Relaxed structures from a DFT study of these cases:
- a Si vacancy with added 2 H near the interface of SiO2 on 4H-SiC(11-20)
- a Si vacancy near the interface of SiO2 on 4H-SiC(11-20)

They can include metastable forms and reference structures, such as a clean host or a free molecule. Learned potentials proposed many of the starting structures, and made any amorphous part.

A periodic cell (C80H4O57Si105, charge +2), relaxed in r2SCAN:
246
Lattice="10.6618 0 0 0 10.0772 0 0.455 0.5969 26.1351" pbc="T T T"
C 8.097 2.119 0.521
Si 2.797 0.163 0.617
C 2.812 2.083 0.588
C 6.411 9.524 0.608
Si 8.112 0.217 0.706
Si 4.563 5.192 0.712
C 4.544 7.081 0.661
C 10.044 7.226 0.742
Si 6.335 7.628 0.653
Si 1.009 2.635 0.757
Si 6.323 2.728 0.76
C 0.924 4.532 0.778
C 6.327 4.6 0.812
Si 9.914 5.357 0.777
C 1.082 9.518 0.76
Si 1.169 7.673 0.884
Si 9.012 2.732 2.126
Si 0.117 0.175 2.219
Si 5.44 0.153 2.152
Si 3.688 2.672 2.178
C 3.675 4.555 2.241
C 7.262 7.111 2.22
Si 3.711 7.716 2.244
Si 9.038 7.775 2.226
C 3.668 9.62 2.198
C 9.006 9.661 2.23
C 5.453 2.041 2.256
C 0.11 2.059 2.26
C 9.018 4.623 2.269
Si 1.903 5.165 2.282
Si 7.24 5.227 2.297
C 1.975 7.035 2.375
Si 2.794 0.169 3.742
C 2.786 2.061 3.744
C 8.125 2.089 3.721
C 6.35 9.617 3.726
Si 8.12 0.196 3.751
Si 1.005 2.681 3.785
Si 6.342 2.683 3.772
C 1.007 4.563 3.824
C 6.339 4.573 3.812
Si 4.568 5.201 3.774
Si 9.902 5.215 3.798
C 4.603 7.101 3.78
C 9.907 7.115 3.789
Si 1.028 7.721 3.818
Si 6.371 7.734 3.754
C 1.02 9.611 3.769
Si 0.128 0.168 5.303
Si 5.457 0.166 5.276
C 0.121 2.059 5.331
C 5.454 2.058 5.317
Si 3.676 2.683 5.285
Si 9.009 2.69 5.279
C 3.676 4.573 5.324
C 9.006 4.578 5.338
Si 1.905 5.205 5.333
Si 7.229 5.208 5.322
C 7.245 7.103 5.313
Si 3.692 7.725 5.302
Si 9.015 7.734 5.309
C 3.682 9.613 5.299
C 9.008 9.623 5.306
C 1.914 7.099 5.356
Si 2.796 0.167 6.834
Si 8.121 0.165 6.834
C 2.788 2.062 6.843
C 8.117 2.059 6.837
Si 6.337 2.68 6.844
Si 4.562 5.207 6.849
Si 9.905 5.21 6.847
Si 6.351 7.726 6.832
C 6.346 9.612 6.839
Si 1.012 2.683 6.857
C 1.011 4.574 6.889
C 6.336 4.57 6.865
C 4.577 7.1 6.851
C 9.91 7.101 6.867
Si 1.025 7.73 6.866
C 1.017 9.616 6.861
C 5.446 2.055 8.398
C 10.782 2.066 8.419
Si 3.668 2.683 8.375
Si 9.006 2.668 8.362
C 3.67 4.575 8.411
C 8.994 4.56 8.401
Si 1.898 5.217 8.406
Si 7.22 5.205 8.373
C 1.916 7.107 8.417
C 7.248 7.096 8.384
Si 3.698 7.729 8.377
Si 9.015 7.722 8.382
C 3.681 9.614 8.392
C 9.017 9.607 8.395
Si 5.458 10.238 8.374
Si 10.793 10.247 8.39
C 8.103 2.046 9.91
C 2.78 2.068 9.925
Si 6.317 2.669 9.928
C 6.339 4.559 9.92
Si 4.552 5.214 9.938
Si 9.911 5.207 9.865
C 4.601 7.103 9.916
C 9.928 7.075 9.949
Si 1.048 7.74 9.942
Si 6.377 7.719 9.908
C 6.352 9.609 9.937
Si 8.131 10.205 9.928
Si 2.797 10.251 9.925
Si 1.01 2.688 9.954
C 0.994 4.576 9.999
C 1.01 9.633 9.951
Si 8.968 2.637 11.415
Si 7.228 5.181 11.413
Si 3.73 7.738 11.44
C 5.438 2.081 11.498
C 10.754 2.131 11.536
Si 3.654 2.698 11.454
C 3.663 4.584 11.503
Si 1.888 5.265 11.521
C 1.951 7.137 11.475
C 7.321 7.065 11.456
Si 9.086 7.661 11.495
C 3.685 9.628 11.478
C 9.034 9.573 11.494
Si 5.45 10.263 11.467
Si 10.789 10.257 11.494
C 2.711 2.092 12.945
C 4.681 7.061 12.913
C 8.104 2.088 12.972
Si 6.337 2.696 13.045
C 6.443 4.577 12.999
Si 4.623 5.189 13.01
Si 1.137 7.753 13.04
Si 6.415 7.753 12.965
C 1.004 9.63 13.033
C 6.335 9.648 12.995
Si 8.112 10.228 13.001
Si 2.772 10.266 13.013
Si 0.985 2.781 13.109
C 0.914 4.75 13.119
C 10.059 6.919 13.106
C 10.237 5.425 13.375
C 9.26 4.743 14.284
Si 9.057 2.811 14.361
Si 7.377 5.357 14.439
Si 3.905 7.716 14.421
Si 3.582 2.623 14.471
C 7.296 7.195 14.508
C 3.745 9.558 14.498
C 9.029 9.561 14.473
Si 10.729 10.235 14.546
C 10.735 2.047 14.616
C 5.375 2.06 14.576
C 3.775 4.529 14.604
C 2.125 7.249 14.568
Si 9.051 7.704 14.563
Si 5.478 10.242 14.597
Si 2.073 5.397 14.698
H 8.525 9.89 15.393
H 2.878 2.128 15.668
O 4.807 7.277 15.743
O 8.402 2.53 15.84
O 6.565 4.958 15.791
O 3.11 9.516 15.834
O 6.238 9.488 15.843
O 5.482 2.694 15.893
O 1.048 5.091 15.919
O 9.733 6.97 15.902
O 0.602 9.497 15.893
O 0.284 2.476 16.015
Si 5.084 4.303 16.01
Si 10.115 5.39 15.957
Si 6.333 7.844 16.008
Si 1.835 8.452 16.012
Si 9.595 2.866 16.923
O 9.544 4.495 17.163
O 4.481 4.676 17.434
O 6.996 7.476 17.43
O 1.697 7.606 17.357
O 9.491 2.125 18.302
Si 7.212 8.105 18.941
Si 4.609 4.295 19.008
Si 1.774 7.793 18.973
O 8.651 8.858 18.963
O 5.902 9.033 19.14
O 3.345 8.069 19.206
O 3.964 2.859 19.251
O 0.665 8.909 19.347
O 6.174 4.266 19.376
O 3.809 10.467 19.59
O 1.451 6.457 19.827
Si 9.3 2.123 19.921
O 3.825 5.369 19.893
Si 4.454 9.039 19.861
Si 9.872 9.209 19.999
O 7.244 7.051 20.149
Si 3.322 1.755 20.222
O 1.722 1.951 20.224
O 7.765 2.403 20.283
O 9.752 0.677 20.403
O 10.209 3.229 20.656
Si 6.887 3.679 20.714
Si 2.522 5.695 20.795
Si 1.018 2.966 21.272
O 1.82 4.366 21.356
O 7.766 4.851 21.367
O 9.746 8.425 21.391
O 4.622 8.656 21.417
Si 7.208 6.341 21.61
O 3.719 1.796 21.783
O 5.778 3.284 21.792
O 3.047 6.611 22.025
O 5.688 6.369 22.171
Si 4.436 7.374 22.39
Si 4.987 2.206 22.678
O 8.148 6.999 22.744
O 0.998 2.311 22.762
Si 9.007 8.362 22.821
O 5.9 0.924 22.972
O 7.998 9.58 23.127
Si 7.189 0.661 23.913
O 8.073 2.026 23.928
O 4.424 7.898 23.914
O 10.034 3.778 24.042
O 10.151 8.286 23.968
O 4.515 2.868 24.059
Si 0.85 3.133 24.148
O 2.215 4.022 24.336
O 7.581 4.561 24.433
Si 8.638 3.306 24.736
Si 3.625 3.667 25.121
Si 3.96 8.354 25.378
Si 10.305 8.984 25.405
O 6.472 10.469 25.375
O 4.309 5.093 25.532
Si 7.76 5.797 25.497
O 7.443 7.421 25.463
O 0.972 9.956 25.535
O 3.87 9.992 25.485
O 9.151 10.116 25.529
O 0.752 2.451 25.625
H 6.005 2.876 25.738
O 9.369 5.65 25.682
O 2.473 7.742 25.708
H 1.906 5.528 26.043

A periodic cell (C80H4O57Si105, charge +2), relaxed in r2SCAN:
246
Lattice="10.6618 0 0 0 10.0772 0 0.455 0.5969 26.1351" pbc="T T T"
C 8.099 2.115 0.521
Si 2.8 0.158 0.615
C 2.818 2.079 0.584
C 6.414 9.52 0.608
Si 8.115 0.213 0.705
Si 4.566 5.189 0.714
C 4.547 7.078 0.658
C 10.046 7.221 0.736
Si 6.338 7.625 0.653
Si 1.014 2.632 0.761
Si 6.326 2.724 0.762
C 0.928 4.529 0.779
C 6.331 4.596 0.814
Si 9.917 5.353 0.78
C 1.083 9.514 0.755
Si 1.171 7.669 0.881
Si 9.017 2.729 2.129
Si 5.443 0.15 2.152
Si 0.12 0.171 2.217
Si 3.693 2.668 2.178
C 3.68 4.551 2.241
C 7.264 7.107 2.218
Si 3.713 7.712 2.243
Si 9.041 7.771 2.223
C 3.67 9.616 2.194
C 9.009 9.657 2.226
C 5.457 2.037 2.257
C 0.115 2.054 2.26
C 9.022 4.62 2.272
Si 1.907 5.161 2.284
Si 7.244 5.223 2.301
C 1.977 7.031 2.371
Si 2.796 0.164 3.739
Si 8.122 0.194 3.749
C 2.79 2.056 3.742
C 8.13 2.087 3.724
C 6.352 9.614 3.723
Si 1.009 2.677 3.786
Si 6.348 2.68 3.775
C 1.012 4.558 3.824
C 6.345 4.57 3.816
Si 4.573 5.197 3.776
Si 9.906 5.211 3.805
C 4.606 7.096 3.776
C 9.909 7.112 3.783
Si 1.03 7.716 3.816
Si 6.373 7.73 3.754
C 1.023 9.606 3.765
Si 0.129 0.162 5.299
Si 5.46 0.163 5.273
C 0.125 2.053 5.328
C 5.461 2.056 5.318
Si 3.682 2.677 5.284
Si 9.014 2.69 5.286
C 3.683 4.567 5.325
C 9.015 4.576 5.348
Si 1.909 5.198 5.336
Si 7.238 5.205 5.329
C 7.247 7.101 5.31
Si 3.693 7.719 5.3
Si 9.017 7.731 5.303
C 3.684 9.607 5.294
C 9.009 9.622 5.302
C 1.916 7.092 5.353
Si 2.795 0.159 6.827
Si 8.122 0.172 6.829
C 2.794 2.053 6.839
C 8.124 2.066 6.847
Si 6.347 2.682 6.846
Si 4.575 5.199 6.849
C 4.578 7.093 6.848
Si 6.351 7.724 6.83
C 6.347 9.612 6.833
Si 1.016 2.676 6.852
C 1.018 4.565 6.888
C 6.35 4.57 6.876
Si 9.908 5.206 6.871
C 9.907 7.101 6.854
Si 1.022 7.719 6.862
C 1.018 9.605 6.854
C 10.785 2.048 8.406
C 5.459 2.056 8.4
Si 3.679 2.67 8.37
Si 9.015 2.685 8.381
C 3.686 4.559 8.408
C 9.019 4.575 8.441
Si 1.913 5.196 8.407
Si 7.244 5.206 8.389
C 1.912 7.088 8.414
C 7.24 7.099 8.383
Si 3.686 7.714 8.368
Si 9.013 7.73 8.364
C 3.681 9.601 8.382
C 9.007 9.617 8.385
Si 5.456 10.24 8.364
Si 10.788 10.232 8.38
C 2.784 2.041 9.914
C 8.131 2.083 9.946
Si 1.007 2.66 9.929
Si 6.344 2.672 9.933
C 6.366 4.563 9.945
Si 4.574 5.193 9.926
C 4.573 7.082 9.911
C 9.917 7.106 9.904
Si 1.025 7.704 9.933
Si 6.346 7.729 9.895
C 1.013 9.598 9.944
C 6.341 9.616 9.921
Si 2.788 10.223 9.91
Si 8.123 10.244 9.914
C 1.01 4.545 9.971
Si 9.919 5.234 9.954
Si 3.679 2.646 11.431
C 7.252 7.106 11.433
Si 3.69 7.681 11.437
Si 9.025 7.708 11.407
Si 5.436 10.233 11.449
C 5.445 2.047 11.486
C 10.768 2.072 11.513
Si 9.003 2.707 11.484
C 3.7 4.528 11.49
Si 1.919 5.103 11.505
Si 7.208 5.232 11.463
C 1.903 7.018 11.502
C 3.664 9.574 11.466
C 9.007 9.593 11.463
Si 10.778 10.223 11.47
C 9.088 4.683 11.625
C 2.747 2.015 12.93
C 9.479 5.371 12.901
C 4.649 7.029 12.913
Si 6.38 7.748 12.948
C 8.071 2.034 12.97
Si 1.056 2.739 12.994
Si 6.32 2.671 13.031
C 6.37 4.564 13.014
Si 4.601 5.158 13.006
C 9.845 6.869 12.954
Si 1.039 7.63 13.022
C 0.974 9.537 13.015
C 6.304 9.627 12.992
Si 2.751 10.191 12.991
Si 8.082 10.217 12.975
C 9.113 4.711 14.197
Si 8.994 2.784 14.329
Si 3.897 7.714 14.406
C 9.009 9.539 14.44
Si 3.565 2.563 14.472
Si 7.26 5.328 14.454
C 7.25 7.168 14.509
Si 9.011 7.682 14.495
C 3.723 9.537 14.495
Si 10.709 10.223 14.493
C 5.361 2.032 14.576
C 10.731 2.091 14.551
C 3.795 4.482 14.636
C 2.105 7.22 14.583
Si 5.46 10.219 14.583
Si 2.279 5.455 14.912
H 8.506 9.854 15.365
O 0.958 4.912 15.584
H 2.862 2.087 15.674
Si 10.04 5.347 15.729
O 4.77 7.26 15.743
O 8.425 2.489 15.841
O 9.793 6.95 15.778
O 3.092 9.489 15.834
O 6.208 9.471 15.84
O 5.506 2.639 15.905
O 6.535 4.942 15.854
O 0.584 9.518 15.865
O 0.308 2.394 15.968
Si 6.305 7.829 16.006
Si 1.796 8.459 16.017
Si 5.09 4.228 16.051
Si 9.644 2.855 16.88
O 9.6 4.493 17.02
O 1.655 7.581 17.345
O 4.414 4.62 17.436
O 6.972 7.46 17.425
O 9.576 2.176 18.292
Si 7.184 8.098 18.934
Si 4.573 4.285 19.026
Si 1.738 7.786 18.97
O 8.62 8.856 18.952
O 5.867 9.021 19.12
O 3.31 8.066 19.182
O 3.951 2.845 19.287
O 0.631 8.909 19.322
O 6.143 4.29 19.362
O 3.776 10.455 19.594
O 1.418 6.46 19.837
Si 4.424 9.026 19.849
Si 9.305 2.142 19.898
O 3.783 5.373 19.882
Si 9.841 9.212 19.986
O 7.22 7.051 20.146
Si 3.301 1.738 20.247
O 1.703 1.946 20.241
O 7.759 2.429 20.2
O 9.721 0.682 20.374
O 10.192 3.228 20.686
Si 6.874 3.681 20.684
Si 2.491 5.696 20.804
Si 1.002 2.96 21.293
O 1.8 4.363 21.365
O 7.747 4.847 21.353
O 9.732 8.434 21.381
O 4.599 8.638 21.401
Si 7.193 6.338 21.607
O 3.706 1.772 21.804
O 5.771 3.252 21.753
O 3.029 6.606 22.029
O 5.671 6.358 22.166
Si 4.422 7.366 22.391
Si 4.987 2.197 22.677
O 8.139 6.998 22.731
O 0.996 2.299 22.776
Si 9 8.361 22.817
O 5.9 0.918 22.974
O 7.993 9.579 23.124
Si 7.19 0.66 23.917
O 8.071 2.026 23.924
O 4.42 7.898 23.909
O 4.528 2.886 24.048
O 10.036 3.774 24.043
O 10.147 8.284 23.959
Si 0.85 3.129 24.159
O 2.218 4.015 24.334
O 7.584 4.561 24.432
Si 8.639 3.304 24.739
Si 3.63 3.665 25.121
Si 3.962 8.351 25.378
Si 10.305 8.979 25.401
O 6.472 10.467 25.376
O 4.311 5.093 25.532
Si 7.763 5.792 25.502
O 7.446 7.416 25.461
O 0.971 9.953 25.529
O 3.872 9.99 25.481
O 9.15 10.112 25.523
O 0.753 2.448 25.632
H 6.008 2.876 25.739
O 9.371 5.643 25.685
O 2.475 7.739 25.703
H 1.911 5.525 26.044

A periodic cell (C80H4O57Si105), relaxed in r2SCAN:
246
Lattice="10.6618 0 0 0 10.0772 0 0.455 0.5969 26.1351" pbc="T T T"
C 8.101 2.119 0.524
Si 2.802 0.16 0.622
C 2.82 2.083 0.587
C 6.416 9.524 0.615
Si 8.117 0.216 0.714
Si 4.568 5.192 0.72
C 4.549 7.082 0.66
C 10.048 7.226 0.741
Si 6.341 7.628 0.662
Si 1.015 2.637 0.768
Si 6.327 2.729 0.769
C 0.929 4.534 0.78
C 6.334 4.601 0.817
Si 9.918 5.356 0.788
C 1.084 9.518 0.757
Si 1.173 7.673 0.888
Si 9.018 2.733 2.139
Si 0.123 0.175 2.225
Si 5.446 0.154 2.162
Si 3.694 2.672 2.186
C 3.681 4.556 2.241
C 7.267 7.112 2.221
Si 9.044 7.775 2.234
C 3.672 9.62 2.196
C 9.011 9.662 2.23
C 5.459 2.042 2.258
C 0.116 2.059 2.263
C 9.024 4.624 2.274
Si 1.908 5.166 2.29
Si 7.246 5.227 2.309
Si 3.716 7.716 2.251
C 1.98 7.036 2.372
Si 2.798 0.17 3.749
C 2.791 2.062 3.742
C 8.131 2.091 3.723
C 6.354 9.619 3.726
Si 8.125 0.198 3.76
Si 1.009 2.683 3.796
Si 6.348 2.685 3.784
C 1.014 4.564 3.822
C 6.346 4.575 3.815
Si 4.574 5.202 3.784
Si 9.908 5.216 3.813
C 4.609 7.102 3.776
C 9.913 7.117 3.786
Si 1.034 7.722 3.825
Si 6.377 7.735 3.766
C 1.025 9.612 3.766
Si 0.131 0.17 5.311
Si 5.462 0.169 5.287
C 0.125 2.061 5.328
C 5.46 2.062 5.317
Si 3.681 2.685 5.295
Si 9.013 2.694 5.297
C 3.684 4.575 5.32
C 9.015 4.581 5.344
Si 1.909 5.205 5.344
Si 7.239 5.21 5.34
C 7.251 7.106 5.312
Si 3.697 7.726 5.311
Si 9.022 7.735 5.319
C 3.686 9.615 5.294
C 9.011 9.626 5.302
C 1.92 7.101 5.35
Si 2.796 0.169 6.839
Si 8.126 0.172 6.844
C 2.791 2.064 6.836
C 8.123 2.067 6.841
C 4.583 7.102 6.845
Si 6.358 7.728 6.846
C 6.349 9.616 6.834
Si 1.013 2.687 6.868
Si 6.345 2.687 6.859
C 1.018 4.575 6.879
C 6.35 4.577 6.871
Si 4.574 5.207 6.858
Si 9.91 5.211 6.879
C 9.913 7.105 6.857
Si 1.028 7.729 6.873
C 1.018 9.618 6.853
C 5.451 2.062 8.396
C 10.784 2.067 8.412
Si 3.674 2.687 8.38
Si 9.008 2.686 8.395
C 3.679 4.576 8.392
C 9.015 4.575 8.424
Si 1.905 5.21 8.414
Si 7.241 5.208 8.406
C 1.917 7.106 8.404
C 7.251 7.102 8.383
Si 3.694 7.728 8.38
Si 9.026 7.722 8.392
C 3.681 9.615 8.38
C 9.015 9.611 8.381
Si 5.458 10.245 8.38
Si 10.789 10.25 8.395
C 8.109 2.046 9.916
C 2.779 2.062 9.91
Si 6.336 2.685 9.941
C 6.342 4.572 9.928
Si 4.574 5.21 9.923
C 4.595 7.101 9.9
C 9.928 7.097 9.926
Si 1.035 7.737 9.939
Si 6.369 7.724 9.918
C 1.01 9.626 9.937
C 6.343 9.613 9.921
Si 2.789 10.247 9.922
Si 8.12 10.231 9.918
Si 1.005 2.692 9.962
C 1.024 4.579 9.963
Si 9.923 5.212 9.989
Si 3.659 2.69 11.44
C 8.904 4.496 11.403
C 7.279 7.097 11.447
Si 3.715 7.723 11.432
C 5.433 2.066 11.483
C 10.765 2.086 11.524
Si 8.982 2.657 11.48
C 3.698 4.569 11.457
Si 1.925 5.242 11.48
Si 7.215 5.204 11.489
C 1.951 7.121 11.454
Si 9.061 7.7 11.462
C 3.679 9.612 11.46
C 9.008 9.608 11.458
Si 5.441 10.253 11.459
Si 10.785 10.255 11.487
C 2.732 2.054 12.928
C 4.649 7.04 12.906
C 8.054 2.009 12.974
Si 6.315 2.683 13.04
C 6.34 4.563 13.013
Si 4.581 5.161 13.012
C 10.012 7.251 13.006
Si 1.112 7.723 13.021
Si 6.383 7.739 12.955
C 1.014 9.625 13.017
C 6.297 9.623 12.991
Si 2.773 10.245 13
Si 8.074 10.205 12.985
Si 0.994 2.766 13.074
C 1.286 4.626 13.076
Si 8.956 2.711 14.385
C 8.966 4.556 14.429
Si 3.874 7.693 14.412
Si 3.567 2.61 14.457
Si 7.273 5.298 14.46
C 7.267 7.158 14.493
Si 9.032 7.679 14.516
C 3.729 9.535 14.495
C 8.99 9.551 14.462
Si 10.7 10.214 14.51
C 5.355 2.041 14.581
C 10.706 2.037 14.574
C 3.755 4.507 14.615
Si 2.036 5.351 14.619
C 2.101 7.224 14.554
Si 5.458 10.225 14.592
H 8.49 9.905 15.373
H 2.863 2.102 15.649
O 4.774 7.271 15.745
O 0.979 5.038 15.81
Si 10.04 5.307 15.777
O 9.726 6.912 15.819
O 3.067 9.499 15.82
O 6.218 9.466 15.84
O 8.419 2.316 15.911
O 5.487 2.69 15.896
O 6.452 5.018 15.853
O 0.563 9.474 15.869
O 0.304 2.425 15.98
Si 5.016 4.285 16.006
Si 6.315 7.816 15.975
Si 1.794 8.423 15.971
Si 9.631 2.821 16.895
O 9.536 4.448 17.08
O 4.385 4.622 17.442
O 6.96 7.481 17.43
O 1.671 7.611 17.352
O 9.62 2.136 18.323
Si 7.18 8.116 18.918
Si 4.571 4.278 19
Si 1.744 7.787 18.952
O 8.622 8.87 18.972
O 5.872 9.049 19.147
O 3.323 8.03 19.222
O 4.007 2.814 19.292
O 6.137 4.311 19.374
O 0.647 8.914 19.356
O 3.725 10.43 19.619
O 1.413 6.465 19.837
Si 9.312 2.132 19.905
O 3.769 5.323 19.91
Si 4.421 9.021 19.856
Si 9.85 9.215 19.994
O 7.213 7.075 20.149
Si 3.307 1.741 20.245
O 1.715 1.988 20.246
O 7.764 2.436 20.204
O 9.718 0.678 20.425
O 10.179 3.221 20.72
Si 6.878 3.691 20.675
Si 2.48 5.702 20.801
Si 0.997 2.979 21.303
O 7.75 4.86 21.35
O 1.766 4.395 21.406
O 9.734 8.424 21.39
O 4.61 8.65 21.418
Si 7.188 6.349 21.595
O 3.717 1.778 21.805
O 5.796 3.259 21.771
O 3.028 6.615 22.028
O 5.67 6.36 22.17
Si 4.421 7.37 22.389
Si 4.996 2.206 22.675
O 8.127 7.004 22.736
O 1.007 2.301 22.785
Si 8.997 8.36 22.818
O 5.903 0.924 22.985
O 7.996 9.582 23.133
Si 7.193 0.664 23.923
O 8.078 2.029 23.931
O 4.419 7.894 23.914
O 4.529 2.89 24.05
O 10.14 8.283 23.968
O 10.04 3.777 24.051
Si 0.857 3.133 24.163
O 2.222 4.021 24.342
O 7.59 4.564 24.437
Si 8.644 3.306 24.748
Si 3.635 3.667 25.127
Si 3.964 8.352 25.381
Si 10.304 8.981 25.408
O 6.475 10.472 25.381
O 4.316 5.096 25.534
Si 7.765 5.797 25.507
O 7.447 7.421 25.466
O 0.97 9.956 25.53
O 3.872 9.992 25.483
O 9.15 10.116 25.528
O 0.758 2.451 25.635
H 6.013 2.885 25.741
O 9.375 5.651 25.687
O 2.475 7.744 25.705
H 1.911 5.529 26.045

A periodic cell (C80H4O57Si105, charge +1, net moment 1 μB), relaxed in r2SCAN:
246
Lattice="10.6618 0 0 0 10.0772 0 0.455 0.5969 26.1351" pbc="T T T"
C 8.101 2.121 0.518
Si 2.803 0.165 0.614
C 2.822 2.086 0.581
C 6.416 9.526 0.609
Si 8.118 0.22 0.705
Si 4.569 5.196 0.711
C 4.549 7.085 0.657
C 10.048 7.228 0.737
Si 6.34 7.63 0.654
Si 1.018 2.641 0.762
Si 6.328 2.731 0.76
C 0.93 4.537 0.773
C 6.334 4.603 0.809
Si 9.918 5.359 0.776
C 1.084 9.521 0.751
Si 1.172 7.675 0.882
Si 9.018 2.736 2.128
Si 0.123 0.179 2.218
Si 5.446 0.158 2.154
Si 3.695 2.676 2.177
C 3.682 4.559 2.236
C 7.267 7.115 2.217
Si 3.717 7.72 2.244
Si 9.043 7.778 2.226
C 3.672 9.624 2.192
C 9.011 9.665 2.224
C 5.46 2.045 2.254
C 0.117 2.063 2.258
C 9.024 4.627 2.264
Si 1.909 5.17 2.28
Si 7.246 5.231 2.299
C 1.98 7.04 2.368
Si 2.799 0.174 3.741
C 2.792 2.066 3.738
C 8.132 2.095 3.717
C 6.354 9.622 3.721
Si 8.125 0.202 3.751
Si 1.01 2.687 3.787
Si 6.349 2.689 3.775
C 1.014 4.568 3.815
C 6.347 4.579 3.81
Si 4.575 5.206 3.774
Si 9.908 5.22 3.798
C 4.609 7.106 3.773
C 9.913 7.121 3.78
Si 1.034 7.726 3.817
Si 6.377 7.739 3.758
C 1.026 9.616 3.761
Si 0.131 0.174 5.302
Si 5.463 0.173 5.279
C 0.126 2.065 5.324
C 5.462 2.066 5.314
Si 3.683 2.689 5.285
Si 9.015 2.699 5.285
C 3.686 4.579 5.316
C 9.016 4.586 5.331
Si 1.911 5.21 5.331
Si 7.24 5.215 5.328
C 1.92 7.105 5.346
C 7.251 7.11 5.308
Si 3.698 7.73 5.303
Si 9.022 7.74 5.309
C 3.687 9.619 5.29
C 9.012 9.631 5.297
Si 2.797 0.173 6.831
Si 8.127 0.178 6.834
C 2.794 2.067 6.834
C 8.125 2.072 6.837
Si 6.348 2.692 6.849
Si 4.577 5.212 6.847
C 4.583 7.106 6.842
Si 6.358 7.734 6.838
C 1.019 9.622 6.85
C 6.35 9.621 6.831
Si 1.016 2.691 6.857
C 1.021 4.58 6.871
C 6.352 4.581 6.868
Si 9.911 5.217 6.855
C 9.913 7.111 6.851
Si 1.028 7.734 6.863
C 5.456 2.068 8.395
C 10.787 2.07 8.408
Si 3.678 2.689 8.37
Si 9.012 2.695 8.381
C 3.686 4.578 8.391
C 9.02 4.583 8.399
Si 1.913 5.214 8.397
Si 7.245 5.216 8.393
C 1.917 7.109 8.401
C 7.25 7.109 8.382
Si 3.694 7.731 8.372
Si 9.024 7.733 8.381
C 3.683 9.618 8.378
C 9.014 9.621 8.378
Si 5.459 10.25 8.373
Si 10.79 10.254 8.387
C 2.784 2.061 9.908
C 8.116 2.062 9.92
Si 1.01 2.692 9.949
Si 6.341 2.692 9.934
C 1.03 4.58 9.948
C 6.353 4.579 9.937
Si 4.579 5.213 9.917
Si 9.93 5.226 9.935
C 4.591 7.101 9.901
C 9.925 7.109 9.92
Si 1.033 7.738 9.931
Si 6.365 7.731 9.912
C 1.013 9.627 9.935
C 6.343 9.62 9.92
Si 2.791 10.245 9.916
Si 8.12 10.245 9.91
C 8.934 4.518 11.339
Si 3.664 2.682 11.432
C 7.274 7.11 11.449
Si 3.712 7.715 11.431
Si 9.044 7.727 11.447
C 5.442 2.067 11.486
C 10.776 2.08 11.523
Si 8.998 2.669 11.475
C 3.704 4.562 11.467
Si 1.926 5.228 11.461
Si 7.231 5.223 11.484
C 1.937 7.109 11.459
C 3.68 9.604 11.459
C 9.004 9.628 11.453
Si 5.444 10.251 11.458
Si 10.784 10.253 11.478
C 2.752 2.025 12.93
C 4.651 7.04 12.911
C 8.073 2.031 12.996
Si 6.325 2.692 13.032
C 6.368 4.57 13.028
Si 4.598 5.162 13.013
C 9.963 7.309 13.012
Si 1.107 7.721 13.022
Si 6.386 7.743 12.963
C 1.002 9.617 13.021
C 6.303 9.629 12.996
Si 2.778 10.224 12.998
Si 8.081 10.218 12.99
Si 1.007 2.72 13.073
C 1.331 4.555 13.076
Si 8.971 2.714 14.429
Si 3.876 7.681 14.42
Si 3.566 2.606 14.456
Si 7.272 5.305 14.502
C 7.257 7.163 14.514
C 3.724 9.529 14.503
C 8.981 9.569 14.482
Si 10.701 10.206 14.526
C 5.366 2.034 14.596
C 10.721 2.031 14.596
C 3.761 4.498 14.612
C 8.964 4.559 14.561
Si 2.042 5.339 14.636
C 2.096 7.215 14.553
Si 9.015 7.697 14.555
Si 5.468 10.214 14.598
H 8.483 9.942 15.386
H 2.876 2.095 15.655
O 0.985 5.047 15.825
O 9.728 6.926 15.85
O 4.764 7.263 15.757
O 3.064 9.495 15.817
O 5.511 2.688 15.88
O 6.437 5.016 15.881
Si 10.045 5.32 15.874
O 0.564 9.463 15.877
O 6.208 9.461 15.854
O 8.451 2.319 15.957
O 0.334 2.427 15.985
Si 5.003 4.285 16.022
Si 6.303 7.813 16.003
Si 1.793 8.412 15.988
Si 9.674 2.81 16.942
O 9.597 4.435 17.175
O 4.349 4.593 17.444
O 6.957 7.471 17.443
O 1.669 7.596 17.359
O 9.677 2.083 18.343
Si 7.175 8.113 18.937
Si 4.553 4.264 19.013
Si 1.74 7.781 18.967
O 8.618 8.862 18.974
O 5.863 9.046 19.141
O 3.32 8.021 19.219
O 3.996 2.798 19.295
O 6.124 4.307 19.358
O 0.639 8.909 19.354
O 3.714 10.418 19.624
O 1.404 6.459 19.846
Si 9.317 2.11 19.921
O 3.753 5.314 19.912
Si 4.416 9.012 19.862
Si 9.844 9.2 20.006
O 7.764 2.438 20.158
O 7.201 7.073 20.163
Si 3.297 1.728 20.254
O 1.706 1.978 20.25
O 9.699 0.656 20.458
O 10.17 3.205 20.738
Si 6.877 3.683 20.655
Si 2.469 5.693 20.813
Si 0.993 2.966 21.314
O 7.745 4.849 21.337
O 1.756 4.385 21.413
O 9.729 8.392 21.39
O 4.613 8.633 21.417
Si 7.182 6.334 21.605
O 5.796 3.237 21.745
O 3.71 1.77 21.812
O 3.022 6.608 22.034
O 5.663 6.339 22.177
Si 4.419 7.356 22.393
Si 4.997 2.2 22.67
O 8.12 6.988 22.747
O 1.008 2.285 22.793
Si 8.993 8.344 22.82
O 5.902 0.916 22.981
O 7.995 9.572 23.129
Si 7.194 0.658 23.916
O 8.078 2.024 23.924
O 4.421 7.89 23.913
O 4.539 2.899 24.04
O 10.041 3.775 24.046
O 10.14 8.276 23.967
Si 0.856 3.128 24.163
O 2.222 4.017 24.339
O 7.588 4.561 24.431
Si 8.643 3.304 24.737
Si 3.638 3.669 25.117
Si 3.963 8.355 25.377
Si 10.303 8.981 25.402
O 6.476 10.472 25.377
O 4.314 5.099 25.528
Si 7.766 5.798 25.496
O 7.447 7.423 25.462
O 0.971 9.958 25.527
O 3.872 9.994 25.478
O 9.152 10.118 25.523
O 0.755 2.451 25.637
H 6.011 2.882 25.736
O 9.375 5.655 25.677
O 2.474 7.747 25.702
H 1.912 5.531 26.037
